Relaxed crystal structures

NdPt2Ge2 (I4/mmm), relaxed in r2SCAN+rVV10:
{"group": "I4/mmm", "cell": {"a": 4.341, "c": 10.003}, "sites": [["Nd", "2a", 0, 0, 0], ["Pt", "4d", 0, 0.5, 0.25], ["Ge", "4e", 0, 0, 0.376]]}

NdPtSb (P63mc), relaxed in PBEsol:
{"group": "P6_3mc", "cell": {"a": 4.543, "c": 7.844}, "sites": [["Nd", "2a", 0, 0, 0], ["Pt", "2b", "1/3", "2/3", 0.3003], ["Sb", "2b", "1/3", "2/3", 0.7365]]}

NdPt2O4 (P42/mmc), relaxed in r2SCAN+rVV10:
{"group": "P4_2/mmc", "cell": {"a": 5.78, "c": 5.719}, "sites": [["Nd", "2c", 0, 0.5, 0], ["Pt", "4j", 0.2368, 0, 0], ["O", "8n", 0.2455, 0.2455, 0.25]]}

NdPt2O4 (I41/a), relaxed in r2SCAN+rVV10:
{"group": "I4_1/a", "origin": 2, "cell": {"a": 5.866, "c": 10.242}, "sites": [["Nd", "4b", 0, 0.25, 0.625], ["Pt", "8c", 0, 0, 0], ["O", "16f", 0.152, -0.0513, 0.1749]]}

NdPtAsO (P4/nmm), relaxed in r2SCAN+rVV10:
{"group": "P4/nmm", "origin": 2, "cell": {"a": 4.229, "c": 7.942}, "sites": [["Nd", "2c", 0.25, 0.25, 0.1361], ["Pt", "2b", 0.75, 0.25, 0.5], ["As", "2c", 0.25, 0.25, 0.6655], ["O", "2a", 0.75, 0.25, 0]]}

NdIr2PtB2 (Cmmm), relaxed in r2SCAN+rVV10:
{"group": "Cmmm", "cell": {"a": 5.473, "b": 9.368, "c": 3.24}, "sites": [["Nd", "2a", 0, 0, 0], ["Pt", "2c", 0.5, 0, 0.5], ["Ir", "4f", 0.25, 0.25, 0.5], ["B", "4i", 0, 0.3263, 0]]}

NdPtSiF (P4/nmm), relaxed in r2SCAN:
{"group": "P4/nmm", "origin": 2, "cell": {"a": 4.033, "c": 8.538}, "sites": [["Nd", "2c", 0.25, 0.25, 0.1825], ["Pt", "2b", 0.75, 0.25, 0.5], ["Si", "2c", 0.25, 0.25, 0.6616], ["F", "2a", 0.75, 0.25, 0]]}

NdPt4B (P6/mmm), relaxed in r2SCAN+rVV10:
{"group": "P6/mmm", "cell": {"a": 5.44, "c": 7.629}, "sites": [["Nd", "1a", 0, 0, 0], ["Nd", "1b", 0, 0, 0.5], ["Pt", "2c", "1/3", "2/3", 0], ["Pt", "6i", 0.5, 0, 0.2994], ["B", "2d", "1/3", "2/3", 0.5]]}

NdPt6B2 (P6/mmm), relaxed in r2SCAN+rVV10:
{"group": "P6/mmm", "cell": {"a": 5.58, "c": 5.51}, "sites": [["Nd", "1a", 0, 0, 0], ["Pt", "6i", 0.5, 0, 0.2467], ["B", "2d", "1/3", "2/3", 0.5]]}

NdPt3B2 (P6/mmm), relaxed in r2SCAN:
{"group": "P6/mmm", "cell": {"a": 5.482, "c": 3.326}, "sites": [["Nd", "1a", 0, 0, 0], ["Pt", "3g", 0.5, 0, 0.5], ["B", "2c", "1/3", "2/3", 0]]}

NdPtAsO (Pmmn), relaxed in r2SCAN+rVV10:
{"group": "Pmmn", "origin": 2, "cell": {"a": 4.187, "b": 12.768, "c": 8.005}, "sites": [["Nd", "2a", 0.25, 0.25, 0.1423], ["Nd", "4e", 0.25, 0.5838, 0.1323], ["Pt", "2b", 0.25, 0.75, 0.4761], ["Pt", "4e", 0.25, 0.106, 0.4949], ["As", "2a", 0.25, 0.25, 0.6955], ["As", "4e", 0.25, 0.5662, 0.65], ["O", "2b", 0.25, 0.75, 0.9871], ["O", "4e", 0.25, 0.0832, 0.0083]]}

NdPt3Be2 (P6/mmm), relaxed in r2SCAN+rVV10:
{"group": "P6/mmm", "cell": {"a": 5.468, "c": 3.52}, "sites": [["Nd", "1a", 0, 0, 0], ["Pt", "3g", 0.5, 0, 0.5], ["Be", "2c", "1/3", "2/3", 0]]}

NdPt3BeB (P-6m2), relaxed in r2SCAN+rVV10:
{"group": "P-6m2", "cell": {"a": 5.437, "c": 3.457}, "sites": [["Nd", "1a", 0, 0, 0], ["Pt", "3k", 0.5021, 0.4979, 0.5], ["Be", "1c", "1/3", "2/3", 0], ["B", "1e", "2/3", "1/3", 0]]}

NdIrPt2Be2 (Cmmm), relaxed in r2SCAN+rVV10:
{"group": "Cmmm", "cell": {"a": 5.428, "b": 9.584, "c": 3.45}, "sites": [["Nd", "2a", 0, 0, 0], ["Ir", "2c", 0.5, 0, 0.5], ["Pt", "4f", 0.25, 0.25, 0.5], ["Be", "4i", 0, 0.3388, 0]]}

NdIrPt2Be2 (Cccm), relaxed in r2SCAN+rVV10:
{"group": "Cccm", "cell": {"a": 5.495, "b": 9.428, "c": 6.934}, "sites": [["Nd", "4a", 0, 0, 0.25], ["Pt", "4d", 0, 0.5, 0], ["Ir", "4e", 0.25, 0.25, 0], ["Pt", "4f", 0.25, 0.75, 0], ["Be", "8h", 0, 0.3297, 0.25]]}

NdIrPt2Be2 (Pmma), relaxed in r2SCAN+rVV10:
{"group": "Pmma", "cell": {"a": 9.42, "b": 3.473, "c": 5.492}, "sites": [["Nd", "2e", 0.25, 0, 0.7533], ["Ir", "2b", 0, 0.5, 0], ["Pt", "2d", 0, 0.5, 0.5], ["Pt", "2f", 0.25, 0.5, 0.2474], ["Be", "4i", 0.0802, 0, 0.2431]]}

NdIrPt2Be2 (P6/mmm), relaxed in r2SCAN+rVV10:
{"group": "P6/mmm", "cell": {"a": 9.479, "c": 3.46}, "sites": [["Nd", "1a", 0, 0, 0], ["Nd", "2c", "1/3", "2/3", 0], ["Ir", "3g", 0.5, 0, 0.5], ["Pt", "6m", 0.167, 0.334, 0.5], ["Be", "6j", 0.3376, 0, 0]]}
